Relaxed structures: Mg2PtAg3O6

Films of Mg2PtAg3O6 were cut with (010) or (100) faces. Each has the bulk's composition, and bare surfaces. Indices refer to the conventional cell of the ordered crystal (C2/m). On the hexagonal axes of the simpler crystal in which Mg and Pt aren't told apart, (010) is of the type {11-20}. The in-plane lattice was held at the bulk's, and all atoms relaxed.

Mg2PtAg3O6 (C2/m), relaxed in PBEsol:
{"group": "C2/m", "cell": {"a": 5.297, "b": 9.179, "c": 6.368, "beta": 106.17}, "sites": [["Ag", "2a", 0, 0, 0], ["Ag", "4g", 0, 0.3413, 0], ["Mg", "4h", 0, 0.1666, 0.5], ["O", "4i", 0.1212, 0, 0.332], ["O", "8j", 0.1046, 0.3382, 0.3321], ["Pt", "2d", 0, 0.5, 0.5]]}

The (010) surface of Mg2PtAg3O6 (C2/m), 13.8 Å film, relaxed in r2SCAN:
36
Lattice="6.3998 0.0086 0 -1.477 5.0959 0 0 0 25.2329" pbc="T T F"
O 1.944 0.635 6.539
O 2.979 4.47 6.539
Ag 0 0 6.694
Mg 2.461 2.552 6.674
Pt 3.2 0.004 7.976
O 3.735 1.933 8.026
O 1.187 3.172 8.026
Ag -0.739 2.548 8.064
Ag 0 0 9.529
O 1.986 0.556 9.485
O 2.937 4.548 9.485
Mg 2.461 2.552 9.576
Mg 3.2 0.004 11.073
O 3.689 2.013 11.128
O 1.234 3.091 11.128
Ag -0.739 2.548 11.16
Ag 0 0 12.616
O 1.955 0.616 12.616
Pt 2.461 2.552 12.616
O 2.968 4.488 12.616
O 3.689 2.013 14.105
Ag -0.739 2.548 14.073
O 1.234 3.091 14.105
Mg 3.2 0.004 14.16
Ag 0 0 15.704
O 1.986 0.556 15.748
Mg 2.461 2.552 15.657
O 2.937 4.548 15.748
O 3.735 1.933 17.207
Ag -0.739 2.548 17.169
O 1.187 3.172 17.207
Pt 3.2 0.004 17.256
Ag 0 0 18.539
Mg 2.461 2.552 18.559
O 1.944 0.635 18.694
O 2.979 4.47 18.694

The (010) surface of Mg2PtAg3O6 (C2/m), 13.8 Å film, relaxed in PBEsol:
36
Lattice="6.3683 0.001 0 -1.4758 5.0869 0 0 0 25.2329" pbc="T T F"
O 1.928 0.618 6.549
O 2.964 4.47 6.549
Ag 0 0 6.73
Mg 2.446 2.544 6.671
Pt 3.184 0.001 7.983
O 3.719 1.922 8.031
O 1.174 3.166 8.031
Ag -0.738 2.543 8.086
Ag 0 0 9.535
O 1.972 0.547 9.487
O 2.921 4.54 9.487
Mg 2.446 2.544 9.578
Mg 3.184 0.001 11.076
O 3.672 2.01 11.135
O 1.22 3.078 11.135
Ag -0.738 2.543 11.169
Ag 0 0 12.616
O 1.938 0.616 12.616
Pt 2.446 2.544 12.616
O 2.954 4.472 12.616
O 3.672 2.01 14.098
Ag -0.738 2.543 14.064
O 1.22 3.078 14.098
Mg 3.184 0.001 14.157
Ag 0 0 15.697
O 1.972 0.547 15.746
Mg 2.446 2.544 15.655
O 2.921 4.54 15.746
Ag -0.738 2.543 17.147
Pt 3.184 0.001 17.25
O 3.719 1.922 17.202
O 1.174 3.166 17.202
Ag 0 0 18.503
Mg 2.446 2.544 18.562
O 1.928 0.618 18.683
O 2.964 4.47 18.683

The (100) surface of Mg2PtAg3O6 (C2/m), 7.6 Å film, relaxed in r2SCAN:
36
Lattice="6.3998 0 0 0 9.1916 0 0 0 19.3222" pbc="T T F"
O 2.619 1.465 6.607
O 2.615 4.596 6.585
O 2.619 7.727 6.607
Ag 0.651 1.465 7.143
Ag 0.651 7.726 7.143
Pt 3.775 0 7.171
Mg 3.722 3.084 7.182
Ag 0.73 4.596 7.23
Mg 3.722 6.107 7.182
O 5.046 1.531 7.594
O 5.046 7.66 7.594
O 5.119 4.596 7.674
O 3.482 0 9.089
O 3.45 3.1 9.187
O 3.45 6.091 9.187
Ag 1.484 0 9.661
Mg 4.684 1.578 9.661
Ag 1.484 3.144 9.661
Pt 4.684 4.596 9.661
Ag 1.484 6.048 9.661
Mg 4.684 7.614 9.661
O 5.918 3.1 10.135
O 5.918 6.091 10.135
O 5.886 0 10.233
O 4.249 4.596 11.648
O 4.321 1.531 11.728
O 4.321 7.66 11.728
Mg 5.646 3.084 12.14
Ag 2.238 4.596 12.092
Mg 5.646 6.107 12.14
Pt 5.593 0 12.151
Ag 2.317 1.465 12.179
Ag 2.317 7.726 12.179
O 0.349 1.465 12.715
O 0.353 4.596 12.737
O 0.349 7.727 12.715

The (100) surface of Mg2PtAg3O6 (C2/m), 7.6 Å film, relaxed in PBEsol:
36
Lattice="6.3683 0 0 0 9.1785 0 0 0 19.3222" pbc="T T F"
O 2.589 1.452 6.613
O 2.595 4.589 6.562
O 2.589 7.727 6.613
Pt 3.747 0 7.176
Ag 0.644 1.456 7.173
Mg 3.694 3.08 7.174
Ag 0.733 4.589 7.246
Mg 3.694 6.099 7.174
Ag 0.644 7.723 7.173
O 5.017 1.526 7.59
O 5.017 7.653 7.59
O 5.104 4.589 7.685
O 3.456 0 9.099
O 3.429 3.103 9.184
O 3.429 6.075 9.184
Ag 1.477 0 9.661
Mg 4.661 1.577 9.661
Ag 1.477 3.145 9.661
Pt 4.661 4.589 9.661
Ag 1.477 6.034 9.661
Mg 4.661 7.602 9.661
O 5.892 3.103 10.138
O 5.892 6.075 10.138
O 5.865 0 10.223
O 4.218 4.589 11.637
O 4.304 1.526 11.733
O 4.304 7.653 11.733
Pt 5.574 0 12.146
Ag 2.309 1.456 12.149
Mg 5.627 3.08 12.148
Ag 2.22 4.589 12.076
Mg 5.627 6.099 12.148
Ag 2.309 7.723 12.149
O 0.364 1.452 12.71
O 0.364 7.727 12.71
O 0.358 4.589 12.76
